Relaxed surfaces of NaSc2Te4 (P2/m)

Miller indices refer to the conventional cell with roughly a = 6.9 Å, b = 4.0 Å, c = 8.2 Å, beta = 106.3°. A slab's termination, or an adsorbate's site, needn't be the most stable one. Unless it was free, the lattice is the bulk crystal's, which may come from another functional.

A (001) slab (4 Na, 8 Sc and 16 Te atoms), relaxed in r2SCAN:
28
Lattice="6.9886 0 0 0 8.1462 0 0 0 30.5888" pbc="T T F"
Na 1.174 2.037 7.837
Te 5.756 2.037 9.618
Te 2.367 4.127 9.618
Te 5.848 6.11 9.593
Te 2.367 8.092 9.618
Sc 3.455 2.037 11.375
Sc 0.006 4.085 11.351
Sc 3.531 6.11 11.376
Sc 0.006 8.134 11.351
Te 4.648 0.011 13.107
Te 1.151 2.037 13.111
Te 4.648 4.062 13.107
Te 1.191 6.11 13.106
Na 5.786 2.037 15.315
Na 5.832 6.11 15.274
Te 3.438 2.037 17.483
Te 6.97 4.084 17.482
Te 3.478 6.11 17.477
Te 6.97 8.135 17.482
Sc 4.623 0.012 19.237
Sc 1.098 2.037 19.213
Sc 4.623 4.061 19.237
Sc 1.174 6.11 19.214
Te 2.262 0.054 20.971
Te 5.77 2.037 20.996
Te 2.262 4.019 20.971
Te 5.862 6.11 20.971
Na 3.455 6.11 22.751

A (001) slab (2 Na, 4 Sc and 8 Te atoms), relaxed in r2SCAN with the first 5 atoms held:
14
Lattice="4.0731 0 0 0 6.9886 0 0 0 28.4169" pbc="T T F"
Sc 0 0 11.372
Sc 2.037 3.494 11.372
Te 2.037 1.178 13.123
Te 0 4.635 13.115
Na 2.037 5.809 15.294
Na 2.037 1.151 7.942
Te 0 2.397 9.617
Te 2.037 5.773 9.621
Te 2.037 3.445 17.432
Te 0 6.978 17.442
Sc 2.037 1.14 19.199
Sc 0 4.615 19.195
Te 2.037 5.785 20.94
Te 0 2.287 20.951
